Relaxed crystal structures

K2Zn(SeO4)2·6H2O (P21/c), relaxed in HSE06:
{"group": "P2_1/c", "cell": {"a": 6.345, "b": 12.519, "c": 9.222, "beta": 103.5}, "sites": [["K", "4e", 0.3413, 0.1581, 0.64], ["Zn", "2a", 0, 0, 0], ["H", "4e", 0.0068, 0.1882, 0.8605], ["H", "4e", 0.0769, 0.6029, 0.7632], ["H", "4e", 0.1029, 0.1224, 0.2505], ["H", "4e", 0.3206, 0.084, 0.2139], ["H", "4e", 0.3278, 0.6372, 0.5249], ["H", "4e", 0.3256, 0.5591, 0.3902], ["Se", "4e", 0.2721, 0.6397, 0.0864], ["O", "4e", 0.0296, 0.6748, 0.1047], ["O", "4e", 0.0306, 0.1147, 0.8314], ["O", "4e", 0.1736, 0.1086, 0.1691], ["O", "4e", 0.2571, 0.5814, 0.9261], ["O", "4e", 0.2862, 0.5651, 0.4866], ["O", "4e", 0.3854, 0.5567, 0.2199], ["O", "4e", 0.4283, 0.7453, 0.0983]]}

BiZn2Sb3O12 (Cmm2), relaxed in HSE06:
{"group": "Cmm2", "cell": {"a": 6.693, "b": 6.662, "c": 9.382}, "sites": [["Zn", "2a", 0, 0, 0.997], ["Zn", "2b", 0, 0.5, 0.5021], ["Bi", "2a", 0, 0, 0.3322], ["Sb", "2a", 0, 0, 0.6719], ["Sb", "2b", 0, 0.5, 0.8308], ["Sb", "2b", 0, 0.5, 0.1619], ["O", "4d", 0.3135, 0, 0.9966], ["O", "4e", 0, 0.1909, 0.509], ["O", "4d", 0.31, 0, 0.3238], ["O", "4d", 0.2996, 0, 0.6764], ["O", "4e", 0, 0.2001, 0.8262], ["O", "4e", 0, 0.2031, 0.1645]]}

Cu3Zn2SbO6 (C2/m), relaxed in HSE06:
{"group": "C2/m", "cell": {"a": 5.397, "b": 9.359, "c": 6.052, "beta": 107.64}, "sites": [["Sb", "2a", 0, 0, 0], ["Zn", "4g", 0, 0.3333, 0], ["Cu", "2d", 0, 0.5, 0.5], ["Cu", "4h", 0, 0.1554, 0.5], ["O", "4i", 0.3754, 0, 0.1801], ["O", "8j", 0.9042, 0.1571, 0.18]]}

Cu3ZnInSnO6 (C2), relaxed in HSE06:
{"group": "C2", "cell": {"a": 5.561, "b": 9.634, "c": 6.07, "beta": 107.88}, "sites": [["Sn", "2a", 0, 0, 0], ["Zn", "2a", 0, 0.3333, 0], ["In", "2a", 0, 0.6666, 0], ["Cu", "2b", 0, 0.4972, 0.5], ["Cu", "2b", 0, 0.1611, 0.5], ["Cu", "2b", 0, 0.8414, 0.5], ["O", "4c", 0.3821, 0.998, 0.1811], ["O", "4c", 0.9026, 0.1617, 0.181], ["O", "4c", 0.8975, 0.8403, 0.1811]]}

Cu3ZnInSnO6 (C2), relaxed in HSEsol:
{"group": "C2", "cell": {"a": 5.503, "b": 9.533, "c": 6.014, "beta": 107.85}, "sites": [["Sn", "2a", 0, 0, 0], ["Zn", "2a", 0, 0.3333, 0], ["In", "2a", 0, 0.6666, 0], ["Cu", "2b", 0, 0.4964, 0.5], ["Cu", "2b", 0, 0.1618, 0.5], ["Cu", "2b", 0, 0.8413, 0.5], ["O", "4c", 0.3834, 0.9973, 0.1818], ["O", "4c", 0.9032, 0.1624, 0.1817], ["O", "4c", 0.8962, 0.84, 0.1818]]}

CdZn2O3 (Cmc21), relaxed in HSE06:
{"group": "Cmc2_1", "cell": {"a": 10.141, "b": 5.844, "c": 5.351}, "sites": [["Cd", "4a", 0, 0.3237, 0], ["Zn", "8b", 0.1707, 0.8361, 0.0054], ["O", "4a", 0, 0.3077, 0.4162], ["O", "8b", 0.1807, 0.8476, 0.3759]]}

Li3BiZn2O6 (C2/m), relaxed in HSE06:
{"group": "C2/m", "cell": {"a": 5.318, "b": 9.203, "c": 5.232, "beta": 109.71}, "sites": [["Bi", "2a", 0, 0, 0], ["Zn", "4g", 0, 0.3338, 0], ["Li", "2d", 0, 0.5, 0.5], ["Li", "4h", 0, 0.1781, 0.5], ["O", "4i", 0.7508, 0, 0.2322], ["O", "8j", 0.2407, 0.1633, 0.2381]]}

Cu3ZnInSnO6 (P-6c2), relaxed in HSE06:
{"group": "P-6c2", "cell": {"a": 5.561, "c": 11.558}, "sites": [["Sn", "2a", 0, 0, 0], ["In", "2c", "1/3", "2/3", 0], ["Zn", "2e", "2/3", "1/3", 0], ["Cu", "6k", 0.3229, 0.0053, 0.25], ["O", "12l", 0.3234, 0.0038, 0.0905]]}

Cd3Zn5O8 (Pmc21), relaxed in HSE06:
{"group": "Pmc2_1", "cell": {"a": 13.552, "b": 5.878, "c": 5.379}, "sites": [["Cd", "2a", 0, 0.3244, 0], ["Cd", "4c", 0.3691, 0.8248, 0.0043], ["Zn", "4c", 0.1266, 0.8365, 0.0052], ["Zn", "4c", 0.2456, 0.3361, 0.0054], ["Zn", "2b", 0.5, 0.338, 0.0091], ["O", "2a", 0, 0.3093, 0.4142], ["O", "4c", 0.1348, 0.8491, 0.3745], ["O", "4c", 0.2362, 0.3503, 0.3737], ["O", "4c", 0.3734, 0.8103, 0.417], ["O", "2b", 0.5, 0.3513, 0.3756]]}

Cu3ZnInSnO6 (P6322), relaxed in HSE06:
{"group": "P6_322", "cell": {"a": 5.562, "c": 11.551}, "sites": [["In", "2b", 0, 0, 0.25], ["Sn", "2c", "1/3", "2/3", 0.25], ["Zn", "2d", "1/3", "2/3", 0.75], ["Cu", "6g", 0.3445, 0, 0], ["O", "12i", 0.337, 0.9898, 0.1595]]}

Cu3ZnInSnO6 (P21), relaxed in HSE06:
{"group": "P2_1", "cell": {"a": 10.245, "b": 6.097, "c": 6.395, "beta": 104.9}, "sites": [["In", "2a", -0.0163, 0, 0.3416], ["Cu", "2a", 0.0768, -0.0997, 0.9103], ["Zn", "2a", 0.313, -0.0079, 0.3497], ["Cu", "2a", 0.4097, -0.1071, 0.9088], ["Sn", "2a", 0.6414, -0.0015, 0.3626], ["Cu", "2a", 0.7276, -0.1067, 0.9091], ["O", "2a", -0.0186, 0.3336, 0.376], ["O", "2a", 0.2211, 0.4214, 0.7931], ["O", "2a", 0.3173, 0.3187, 0.3793], ["O", "2a", 0.5429, 0.4216, 0.7954], ["O", "2a", 0.6437, 0.3192, 0.3819], ["O", "2a", 0.8687, 0.414, 0.799]]}
